Relaxed structures: AlNb on amorphous ZrO2

The learned potential PET-MAD made the oxide and the electrode by melting and quenching. DFT then relaxed the atoms toward forces of 0.1 eV/Å.

A periodic stack of oxide and electrode (Al35Nb35O84Zr42), relaxed in r2SCAN:
196
Lattice="10.5 0 0 0 10.5 0 0 0 26.1371" pbc="T T T"
Zr 4.584 5.403 0.087
Zr 9.351 0.285 0.215
Zr 2.04 2.973 0.17
Zr 1.663 7.951 0.233
Zr 7.226 3.046 0.388
Zr 9.601 5.84 0.567
O 0.43 9.521 0.859
O 0.463 1.661 0.978
O 5.553 9.806 1.023
O 3.152 6.671 1.06
O 0.63 4.291 1.234
O 2.95 9.284 1.206
O 5.804 7.197 1.348
O 3.235 1.612 1.435
O 5.797 1.874 1.42
O 3.153 4.159 1.528
O 8.49 4.283 1.539
O 8.227 9.409 1.531
O 5.75 4.486 1.678
O 0.607 6.935 1.696
O 8.382 1.587 1.763
Zr 1.641 0.214 2.131
O 8.64 6.766 2.213
Zr 6.846 0.198 2.415
Zr 4.311 8.181 2.389
Zr 9.957 2.934 2.499
Zr 1.908 5.486 2.604
Zr 4.425 3.002 2.653
Zr 6.905 5.917 2.904
Zr 9.186 8.455 3.305
O 0.988 1.86 3.36
O 5.519 9.471 3.544
O 2.697 7.194 3.613
O 0.364 9.814 3.65
O 2.89 10.039 3.695
O 0.387 4.782 3.832
O 5.263 6.872 3.839
O 6.004 1.517 3.974
O 3.448 4.586 3.994
O 8.025 10.081 4.038
O 3.527 2.047 4.147
O 9.122 2.288 4.326
O 6.971 4.644 4.396
O 7.761 7.444 4.4
O 0.045 7.515 4.731
Zr 4.384 0.328 4.925
Zr 1.832 8.672 4.965
Zr 0.275 1.112 5.151
Zr 7.58 1.409 5.324
Zr 6.218 8.365 5.276
Zr 3.791 6.307 5.439
O 4.016 8.646 5.473
Zr 0.234 5.747 5.686
Zr 2.97 3.252 5.755
O 1.131 2.535 6.091
O 2.07 5.105 6.124
O 6.203 10.367 6.105
O 9.152 0.511 6.319
O 5.767 6.658 6.337
O 1.422 10.197 6.291
Zr 6.917 4.856 6.435
O 3.903 1.473 6.534
O 4.627 4.362 6.456
O 8.986 5.197 6.627
O 7.028 2.784 6.677
Al 2.587 7.184 8.029
Al 6.183 9.932 7.953
Al 9.03 10.499 7.995
Al 1.578 10.035 8.146
Al 4.04 1.268 8.307
Al 4.554 4.34 8.297
Nb 5.341 7.131 8.35
Al 6.954 2.699 8.538
Al 9.019 5.504 8.507
Al 10.424 7.825 8.538
Al 2.323 3.213 9.209
Nb 4.025 9.347 9.434
Nb 9.882 2.786 9.811
Nb 6.655 5.265 9.827
Al 0.931 5.413 9.831
Nb 7.508 8.178 9.753
Nb 7.627 0.623 10.083
Nb 10.249 10.022 10.179
Nb 4.873 2.634 10.431
Nb 3.587 5.395 10.616
Nb 2.275 0.775 10.701
Nb 2.152 7.993 10.664
Al 7.445 3.032 11.188
Al 9.887 7.47 11.187
Al 5.147 7.52 11.272
Al 5.41 10.363 11.418
Nb 9.374 4.824 11.552
Al 1.551 3.412 11.742
Al 8.314 9.514 12.135
Nb 9.646 1.605 12.174
Al 7.451 6.65 12.225
Nb 5.479 4.52 12.519
Nb 1.394 6.203 12.594
Al 0.58 9.324 12.656
Al 4.056 1.763 12.883
Nb 3.379 9.5 12.941
Nb 6.794 1.302 13.177
Al 3.933 6.753 13.682
Nb 6.261 8.659 13.692
Nb 1.444 1.268 13.762
Al 0.184 3.999 13.908
Al 7.943 4.049 13.905
Nb 3.181 4.026 14.015
Nb 9.479 6.912 14.152
Nb 9.174 9.903 14.68
Nb 6.541 6.203 14.89
Nb 1.779 8.739 14.974
Nb 5.561 2.884 15.23
Nb 3.554 0.732 15.431
Al 8.399 2.05 15.486
Nb 1.702 5.963 15.493
Al 6.461 0.132 15.574
Nb 4.57 8.377 15.876
Al 1.557 2.966 16.073
Nb 0.18 0.621 16.301
Nb 9.714 5.053 16.297
Al 4.335 5.247 16.341
Nb 7.506 8.201 16.439
Al 10.294 8.134 16.662
Nb 7.128 4.543 16.949
Al 4.029 2.583 17.567
Nb 2.817 7.292 17.625
Al 2.321 9.902 17.571
Nb 8.304 10.438 17.789
Al 6.654 2.108 17.885
Al 9.407 2.672 17.908
Al 2.059 4.645 17.941
Nb 5.086 10.345 17.853
Al 5.787 6.799 18.014
Al 8.592 6.539 18.273
O 1.961 0.025 19.337
Zr 1.725 2.024 19.259
O 2.388 7.061 19.623
O 10.129 2.479 19.655
O 1.589 4.329 19.686
O 8.48 10.357 19.752
O 9.332 6.385 19.888
O 6.152 6.97 19.872
O 4.783 9.786 19.939
Zr 6.772 8.989 19.996
Zr 6.362 4.866 20.292
Zr 2.856 8.895 20.342
O 8.177 3.869 20.548
Zr 10.074 4.506 20.46
O 4.435 4.656 20.467
Zr 8.053 1.675 20.803
Zr 4.681 1.156 21.008
O 2.901 2.136 20.963
O 6.102 2.622 21.029
Zr 2.863 5.634 21.063
O 1.023 8.93 21.332
O 8.057 8.339 21.427
Zr 9.95 7.634 21.452
O 6.628 0.084 21.66
O 0.792 6.051 21.652
O 3.68 7.359 21.876
O 9.222 0.646 22.243
O 3.356 9.983 22.24
O 10.287 3.668 22.309
O 6.439 5.081 22.507
O 1.138 1.375 22.701
O 2.441 4.614 22.805
O 9.185 6.193 22.773
O 4.518 2.042 22.934
O 7.874 2.526 22.929
Zr 7.987 9.641 23.048
Zr 2.608 2.629 23.162
O 9.864 8.735 23.249
Zr 1.08 9.932 23.15
Zr 6.114 3.207 23.318
Zr 0.407 5.214 23.611
Zr 4.088 8.432 23.552
Zr 9.785 2.141 23.67
O 6.788 7.98 23.722
Zr 7.603 6.024 23.962
O 2.251 8.674 24.412
O 10.436 0.367 24.648
O 0.958 3.315 24.574
O 5.08 9.793 24.68
O 9.192 4.823 24.872
O 2.871 1.466 25.017
O 4.787 7.049 25.011
O 5.99 2.041 25.093
O 6.45 4.556 25.135
O 7.857 9.947 25.12
O 3.576 4.038 25.197
O 0.701 6.459 25.257
O 8.721 2.143 25.472
O 8.029 6.975 25.792
Zr 6.553 8.442 25.832
Zr 4.625 0.839 25.912

A periodic stack of oxide and electrode (Al35Nb35O84Zr42), relaxed in r2SCAN:
196
Lattice="10.5 0 0 0 10.5 0 0 0 26.4883" pbc="T T T"
O 0.175 8.506 0.013
Zr 0.769 10.491 0.002
Zr 6.758 8.52 0.121
Zr 4.268 0.051 0.262
Zr 8.063 1.87 0.341
Zr 3.828 3.358 0.775
O 7.189 0.046 0.859
O 7.633 3.898 1.002
O 9.852 2.517 1.154
O 10.408 4.989 1.237
O 6.273 6.686 1.157
Zr 9.829 6.92 1.32
O 5.05 8.924 1.254
O 2.528 10.291 1.309
O 2.028 2.581 1.434
O 8.348 8.397 1.543
O 2.793 7.33 1.582
O 4.831 1.588 1.652
O 0.193 0.09 2.054
O 4.345 4.84 2.064
Zr 4.583 7.047 2.318
Zr 8.643 10.115 2.545
O 8.016 1.668 2.574
Zr 9.025 3.923 2.592
Zr 1.991 8.847 2.645
O 0.254 7.862 2.889
O 8.937 6.064 3.014
Zr 1.499 1.694 3.19
Zr 6.036 1.248 3.393
O 0.178 3.141 3.633
O 3.822 8.499 3.615
O 6.95 9.872 3.681
O 6.063 3.215 3.846
O 3.002 2.753 4.089
Zr 4.261 4.399 4.077
O 2.046 10.324 4.156
O 2.838 5.782 4.281
O 5.456 6.216 4.266
O 9.493 9.67 4.51
O 8.535 3.985 4.611
Zr 9.667 7.213 4.592
O 4.599 0.856 4.857
O 7.208 1.279 5.307
Zr 3.946 9.519 5.317
O 0.05 5.662 5.47
O 1.031 8.108 5.478
O 0.948 1.661 5.587
O 7.939 7.656 5.577
Zr 10.395 3.548 5.668
Zr 7.783 9.854 5.721
Zr 7.024 3.234 5.75
O 4.772 3.719 5.983
Zr 2.066 6.345 5.985
Zr 0.711 10.123 6.038
Zr 5.98 6.876 6.088
Zr 3.212 2.193 6.228
O 5.821 9.108 6.192
O 3.811 7.607 6.338
O 1.906 4.041 6.39
O 2.814 0.031 6.722
O 8.885 2.744 6.738
O 6.909 5.142 6.943
O 9.511 9.932 7.173
Nb 4.87 4.302 8.013
Al 5.949 9.428 8.07
Al 2.019 4.165 8.252
Al 5.57 1.591 8.362
Nb 4.04 6.972 8.426
Al 8.752 2.546 8.491
Al 8.271 10.385 8.523
Al 2.929 10.416 8.58
Al 7.628 5.155 8.674
Al 1.27 6.664 8.788
Al 0.908 1.788 9.186
Nb 0.413 9.408 9.169
Nb 10.218 4.308 9.915
Nb 3.622 2.637 10.062
Al 6.224 7.909 10.188
Nb 6.861 3.082 10.326
Al 5.473 5.43 10.316
Nb 2.814 8.242 10.534
Al 8.692 8.722 10.48
Nb 5.006 10.385 10.527
Nb 2.71 5.213 10.742
Nb 9.149 1.088 10.826
Al 2.287 0.352 11.048
Al 0.327 7.081 11.054
Nb 8.047 6.064 11.339
Nb 0.941 2.47 11.922
Nb 0.2 9.544 12.217
Al 6.796 1.369 12.441
Al 0.492 4.965 12.358
Nb 4.919 7.062 12.478
Nb 8.603 3.817 12.565
Nb 5.524 4.006 12.597
Nb 4.034 1.54 12.961
Nb 7.789 8.71 13.009
Al 3.021 9.291 13.085
Al 5.455 9.784 13.202
Nb 2.971 3.987 13.432
Nb 2.291 6.613 13.402
Nb 9.308 1.459 13.517
Nb 9.688 6.897 13.67
Al 7.204 5.952 14.025
Nb 1.414 0.838 14.387
Al 1.103 8.607 14.582
Nb 0.624 3.791 14.73
Al 7.262 3.094 14.896
Al 4.75 5.607 14.859
Al 9.532 9.788 14.917
Nb 6.988 0.346 15.121
Al 5.894 8.203 15.223
Nb 4.655 2.658 15.707
Nb 4.033 10.487 15.72
Nb 3.198 7.793 15.93
Al 0.665 6.468 15.951
Nb 8.99 4.79 16.066
Nb 8.42 7.702 16.11
Nb 9.852 1.84 16.157
Nb 2.878 4.832 16.47
Al 2.229 2.018 16.749
Nb 1.213 9.791 16.851
Al 8.58 10.322 17.3
Al 5.835 0.873 17.587
Nb 7.726 2.876 17.715
Al 7.032 5.782 17.664
Al 0.531 3.927 17.842
Al 4.586 6.612 17.906
Nb 6.522 8.665 18.015
Al 5.011 3.869 18.16
Al 9.598 6.32 18.199
Al 1.994 6.723 18.206
Al 3.755 9.427 18.199
O 0.67 3.343 19.524
O 8.289 2.704 19.828
Zr 7.693 0.503 19.921
O 4.779 3.821 19.975
O 9.627 6.257 19.965
O 1.909 6.728 19.984
O 3.43 9.769 19.974
O 7.135 9.002 20.073
O 9.801 0.541 20.559
Zr 3.574 7.755 20.729
O 5.985 1.39 20.79
Zr 6.714 3.623 20.775
Zr 8.017 7.356 20.802
Zr 10.088 2.662 20.953
Zr 4.197 0.606 21.348
O 9.809 8.341 21.348
O 2.973 2.203 21.52
O 7.29 5.469 21.482
O 4.56 6.217 21.499
Zr 0.485 6.467 21.5
Zr 3.555 4.154 21.616
O 10.279 4.5 21.891
Zr 0.439 9.963 21.869
O 1.867 8.203 21.988
O 2.108 5.405 22.336
O 4.565 9.098 22.332
O 8.402 2.846 22.513
O 5.418 3.924 22.535
O 6.894 7.804 22.544
O 7.775 0.198 22.675
O 0.32 1.61 22.733
O 2.382 10.469 22.663
Zr 5.905 6.166 23.173
O 9.479 6.578 23.193
O 4.717 1.13 23.321
Zr 6.41 9.564 23.508
Zr 9.148 4.51 23.585
O 3.246 3.587 23.726
Zr 2.921 8.642 23.799
O 10.287 9.762 23.77
Zr 9.059 1.229 23.894
Zr 2.557 1.607 23.892
O 3.92 6.808 24
O 7.149 4.743 24.223
Zr 5.502 2.807 24.316
Zr 2.333 5.505 24.413
O 1.408 7.396 24.428
O 0.433 4.806 24.682
Zr 9.713 7.944 24.674
O 7.914 8.975 24.86
O 7.043 1.723 24.964
O 9.264 3.034 25.113
O 6.212 6.979 25.086
O 5.335 9.612 25.249
O 2.607 10.064 25.269
O 1.225 1.771 25.402
O 4.008 1.883 25.633
O 9.4 0.566 25.896
O 5.273 4.113 25.91
O 8.754 6.552 26.03
O 2.491 4.492 26.202
Zr 6.89 5.376 26.237
Zr 0.561 3.552 26.377

A periodic stack of oxide and electrode (Al35Nb35O84Zr42), relaxed in r2SCAN:
196
Lattice="10.5 0 0 0 10.5 0 0 0 26.6117" pbc="T T T"
O 8.969 4.336 0.005
O 4.852 10.053 0.018
O 4.014 3.074 0.137
Zr 1.683 5.583 0.082
Zr 6.624 6.107 0.074
Zr 8.331 9.325 0.073
Zr 3.778 8.371 0.224
Zr 7.91 2.524 0.265
O 0.595 0.883 0.395
Zr 2.128 2.24 0.654
O 6.061 1.628 0.836
O 4.912 6.729 0.804
O 8.534 0.682 0.952
O 6.58 4.218 1.085
O 6.779 8.966 1.347
O 1.839 4.104 1.427
O 0.137 6.255 1.369
O 2.507 7.05 1.439
O 8.048 6.596 1.502
O 3.694 1.217 1.893
Zr 5.022 3.299 1.911
O 9.465 9.034 1.866
Zr 5.565 10.494 2.07
Zr 9.174 4.914 2.157
Zr 10.083 0.643 2.309
O 8.794 2.808 2.281
O 4.089 9.016 2.4
Zr 0.726 7.762 2.616
O 1.277 1.919 2.715
O 1.193 9.785 2.837
O 3.924 4.81 2.862
Zr 4.007 6.88 3.037
Zr 7.711 8.043 2.981
O 6.056 6.78 3.219
O 6.084 2.198 3.308
O 0.067 4.498 3.527
Zr 2.689 0.484 3.594
Zr 1.953 3.95 3.622
O 6.832 9.892 3.606
O 7.881 4.797 3.85
O 9.609 7.402 3.886
O 2.099 7.156 4.022
O 3.375 2.474 4.098
O 9.374 0.987 4.173
Zr 8.064 2.757 4.359
O 4.381 0.17 4.82
Zr 6.334 5.82 5.041
O 7.27 7.869 5.096
Zr 5.024 2.233 5.231
O 4.412 6.514 5.174
O 1.633 0.549 5.435
O 2.29 4.643 5.42
O 6.15 3.854 5.476
O 6.987 1.342 5.581
Zr 6.774 9.871 5.643
Zr 9.191 7.283 5.951
Zr 10.222 0.788 6.148
O 9.373 2.723 6.075
Zr 2.469 6.457 6.149
O 9.028 9.463 6.213
O 0.393 6.503 6.545
O 7.756 5.934 6.564
O 2.585 8.623 6.71
Zr 3.225 0.071 6.872
O 4.014 2.126 6.975
O 5.376 9.902 7.091
Al 9.508 3.027 7.892
Al 8.997 9.128 8.155
Al 7.539 5.93 8.346
Al 4.1 3.197 8.433
Al 7.06 3.079 8.724
Nb 0.076 6.581 8.74
Nb 2.172 8.415 8.68
Al 6.214 10.091 8.713
Al 0.974 1.004 8.861
Al 1.202 3.926 8.921
Al 5.135 7.438 9.096
Nb 2.962 5.924 9.392
Nb 8.544 0.929 9.521
Al 3.566 10.394 9.948
Nb 8.905 4.626 10.175
Nb 5.628 4.795 10.154
Al 10.318 8.827 10.347
Nb 5.639 1.679 10.445
Nb 7.572 7.664 10.54
Nb 2.888 2.704 10.783
Nb 10.422 2.492 11.085
Al 0.893 5.212 11.238
Al 5.91 9.696 11.324
Nb 2.197 7.82 11.479
Nb 1.254 0.289 11.608
Al 4.991 7.142 11.732
Al 7.754 2.677 11.87
Al 3.356 5.228 12.042
Nb 8.602 10.233 11.952
Nb 9.555 7.135 12.385
Al 7.194 5.506 12.476
Al 5.164 3.182 12.629
Nb 3.83 0.479 12.709
Nb 9.631 4.23 13.165
Nb 2.024 3.015 13.279
Nb 6.679 8.266 13.462
Nb 0.885 9.117 13.497
Nb 6.696 0.739 13.683
Al 9.97 1.48 13.71
Al 1.222 5.906 14.105
Nb 3.481 7.631 14.164
Al 3.847 4.733 14.56
Al 8.839 9.238 14.629
Nb 7.244 3.538 14.792
Nb 4.282 2.126 14.942
Nb 8.637 6.424 14.852
Al 4.653 9.925 15.057
Nb 2.017 0.275 15.222
Al 5.822 6.273 15.236
Nb 1.754 3.492 15.95
Nb 9.601 3.468 15.906
Nb 0.926 8.168 15.904
Nb 9.62 0.746 16.351
Nb 6.582 8.765 16.436
Al 6.337 1.21 16.501
Nb 2.979 6.236 16.562
Al 0.261 5.692 16.902
Nb 5.263 3.968 17.082
Nb 7.726 5.558 17.053
Al 9.098 8.192 17.233
Nb 3.44 1.231 17.375
Nb 3.616 8.897 17.393
Al 7.848 2.901 17.845
Al 1.117 10.135 17.875
Al 5.32 6.705 18.034
Al 7.937 10.37 18.135
Al 0.535 2.29 18.27
Al 2.848 3.966 18.308
Al 1.694 7.406 18.601
Zr 5.853 1.478 19.46
O 7.623 2.764 19.673
Al 3.321 10.415 19.689
O 7.55 0.115 19.844
O 5.326 6.595 19.892
O 2.813 4.523 20.043
Zr 4.934 4.586 20.129
O 0.189 2.917 20.239
O 1.182 6.957 20.284
O 4.887 2.675 20.829
O 7.54 8.091 20.758
Zr 5.399 8.366 20.78
O 0.182 10.099 20.764
O 4.998 10.45 20.78
O 9.436 5.24 20.948
Zr 1.044 4.912 21.002
Zr 8.645 3.315 21.237
Zr 8.717 9.765 21.263
O 2.562 0.076 21.376
Zr 1.498 8.613 21.494
O 6.857 4.796 21.554
O 3.547 8.003 21.681
Zr 0.857 1.403 21.762
Zr 8.058 6.458 21.853
O 9.146 1.379 21.977
O 9.823 8.049 22.147
Zr 4.304 1.343 22.322
O 2.551 2.48 22.254
O 6.42 1.961 22.574
O 1.97 5.609 22.603
O 4.403 5.021 22.749
O 5.907 7.601 22.714
O 0.413 3.647 22.887
O 7.643 9.862 22.95
O 8.246 3.532 23.307
Zr 3.705 6.829 23.382
O 0.729 0.44 23.482
Zr 6.058 3.943 23.503
O 1.668 8.091 23.474
O 8.886 6.08 23.637
Zr 7.909 1.333 23.797
Zr 2.505 3.942 23.8
O 4.893 0.136 23.894
O 4.3 2.78 24.006
Zr 10.312 7.522 24.111
Zr 6.16 8.997 24.284
Zr 9.756 4.134 24.649
O 6.346 5.263 24.91
O 4.455 7.991 24.893
O 6.622 2.533 25.126
O 2.986 5.668 25.061
O 9.217 2.151 25.226
O 0.282 5.942 25.244
O 7.256 0.008 25.343
O 9.88 9.079 25.303
Zr 1.16 10.377 25.345
O 1.329 3.585 25.508
O 2.769 1.087 25.602
O 7.29 7.847 25.576
Zr 4.875 1.422 25.678
O 1.971 8.756 26.14

A periodic stack of oxide and electrode (Al35Nb35O84Zr42), relaxed in r2SCAN:
196
Lattice="10.5 0 0 0 10.5 0 0 0 26.7274" pbc="T T T"
O 4.771 2.157 0.073
Zr 10.023 3.787 0.546
Zr 3.877 6.968 0.507
Zr 8.925 8.834 0.493
O 2.793 0.196 0.638
Zr 7.07 5.384 0.585
O 1.283 2.485 0.75
O 5.048 8.709 0.744
O 8.755 1.996 0.791
O 2.186 7.936 1.139
Zr 6.666 1.997 1.219
O 0.168 10.2 1.246
O 7.496 7.508 1.337
O 0.874 4.934 1.38
O 5.277 5.872 1.45
O 3.317 3.771 1.715
O 10.053 7.598 1.66
O 8.075 9.956 1.946
O 5.441 0.576 2.045
O 6.393 3.834 1.993
O 8.632 5.07 1.952
Zr 2.124 9.648 2.306
Zr 1.281 6.524 2.5
Zr 6.174 9.094 2.477
Zr 9.592 0.966 2.621
O 10.063 2.991 2.749
Zr 1.723 3.014 2.877
O 3.491 6.624 2.865
Zr 4.47 4.701 3.103
Zr 8.633 7.019 3.142
O 1.323 0.894 3.236
O 7.646 1.818 3.224
O 4.056 9.358 3.348
Zr 7.95 3.868 3.539
O 2.017 4.836 3.746
O 3.784 2.639 3.827
O 6.597 7.61 3.77
O 1.661 8.383 3.876
O 10.48 6.44 3.98
Zr 4.564 0.842 4.329
O 6.046 4.207 4.363
O 6.456 10.174 4.422
O 9.606 0.728 4.631
O 8.236 5.584 4.598
O 8.92 8.436 4.556
Zr 3.576 7.616 4.758
O 1.244 2.844 5.153
O 4.017 5.398 5.177
O 3.005 0.334 5.397
Zr 7.707 1.187 5.417
Zr 1.082 0.819 5.54
O 8.421 3.175 5.47
O 5.721 1.908 5.71
Zr 0.004 7.657 5.718
Zr 7.04 8.435 5.703
Zr 1.968 4.646 5.77
O 5.056 8.17 5.905
Zr 5.248 3.894 6.194
O 2.146 6.985 6.177
O 0.434 9.53 6.305
Zr 8.742 4.924 6.508
O 0.197 5.39 6.473
O 7.737 10.118 6.679
O 8.512 7.188 6.764
O 3.314 3.631 6.972
O 6.706 4.956 7.053
Al 1.858 7.317 8.036
Nb 0.332 9.426 8.368
Nb 8.496 0.278 8.524
Al 8.519 7.686 8.618
Al 3.294 3.244 8.728
Al 0.9 1.507 8.832
Al 6.991 4.935 8.863
Al 8.909 2.932 9.03
Al 2.975 9.539 9.109
Al 6.336 2.275 9.286
Al 3.907 7.146 9.634
Nb 6.235 9.831 9.685
Nb 9.705 5.366 9.916
Al 4.199 1.203 10.44
Nb 6.497 6.974 10.443
Nb 4.784 4.748 10.482
Al 2.038 5.376 10.497
Al 9.063 9.378 10.701
Nb 2.014 2.754 10.983
Nb 1.094 7.949 11.042
Nb 1.462 10.484 11.221
Al 9.747 1.76 11.362
Nb 7.708 4.011 11.5
Nb 4.332 9.144 11.513
Nb 7.066 1.036 11.676
Nb 8.808 6.817 11.955
Nb 0.041 4.439 12.342
Al 5.286 3.037 12.378
Al 3.335 6.79 12.42
Al 7.014 8.871 12.361
Nb 6.052 5.979 12.914
Nb 2.921 4.216 13.09
Nb 3.908 0.884 13.181
Nb 9.773 9.843 13.255
Al 1.135 1.765 13.387
Al 0.294 7.065 13.706
Nb 2.274 9.261 13.813
Nb 8.758 2.2 13.979
Al 8.38 4.964 14.233
Al 6.659 0.199 14.291
Nb 4.927 8.256 14.315
Nb 8.253 7.864 14.636
Nb 6.082 3.03 14.886
Nb 0.571 3.958 15.045
Al 4.487 5.37 15.133
Al 3.258 2.767 15.31
Al 2.14 6.475 15.346
Al 8.893 0.053 15.833
Nb 4.29 0.179 15.83
Nb 0.492 8.785 15.921
Nb 0.953 1.306 16.049
Nb 6.768 6.201 16.288
Al 6.483 9.072 16.408
Nb 9.961 6.068 16.457
Nb 8.784 3.271 16.63
Nb 4.014 7.73 16.905
Nb 6.658 1.337 17.009
Al 5.808 3.921 17.546
Al 3.144 4.977 17.509
Nb 8.871 8.167 17.533
Al 2.382 9.944 17.581
Nb 3.586 2.133 17.923
Al 0.708 3.561 18.021
Nb 10.193 0.353 18.227
Al 1.324 7.327 18.176
Al 8.082 5.364 18.457
Al 4.851 10.009 18.45
Al 6.422 7.646 18.641
Al 8.383 2.215 19.027
Al 7.64 10.132 19.064
Zr 3.765 7.405 19.758
O 0.767 4 19.916
O 1.674 7.366 20.043
O 0.671 10.448 19.989
O 3.31 2.17 20.126
O 4.132 9.479 20.197
O 7.863 5.254 20.311
Zr 2.802 4.053 20.387
O 5.903 7.377 20.401
Zr 2.538 0.362 20.593
O 4.183 5.522 20.652
O 8.491 2.524 20.867
O 7.575 0.055 20.959
Zr 9.591 4.398 20.989
Zr 9.716 0.626 21.258
Zr 5.924 9.338 21.426
Zr 6.127 5.574 21.501
Zr 0.76 7.792 21.823
O 10.205 6.081 21.892
O 0.942 1.595 22.002
O 5.94 3.65 21.98
O 9.842 9.218 22.025
O 5.25 0.637 22.068
Zr 6.814 1.813 22.098
O 2.147 9.482 22.094
O 2.463 4.102 22.479
O 4.69 8.378 22.723
O 9.824 3.738 22.922
O 7.182 8.482 22.93
O 2.154 7.144 23.156
O 8.559 0.722 23.317
O 7.675 5.404 23.309
O 5.14 5.945 23.308
Zr 1.136 2.941 23.523
Zr 3.037 8.949 23.827
Zr 8.864 9.148 23.887
O 6.858 2.397 24.022
Zr 9.652 5.577 24.077
O 10.062 7.553 24.065
Zr 3.046 5.577 24.185
Zr 6.174 4.305 24.356
Zr 5.891 7.792 24.428
O 1.099 4.836 24.555
O 4.224 3.903 24.697
O 4.791 9.691 24.865
O 1.673 9.859 24.971
O 2.22 2.037 25.052
O 3.818 7.394 25.138
Zr 8.261 1.605 25.273
O 10.166 2.422 25.374
O 7.69 8.401 25.471
O 6.154 6.077 25.643
O 9.482 10.285 25.646
O 9.134 5.215 26.03
Zr 0.946 0.708 26.184
O 7.106 3.563 26.212
O 6.8 0.631 26.337
O 3.019 5.358 26.311
Zr 3.165 3.278 26.47
Zr 4.712 0.097 26.614
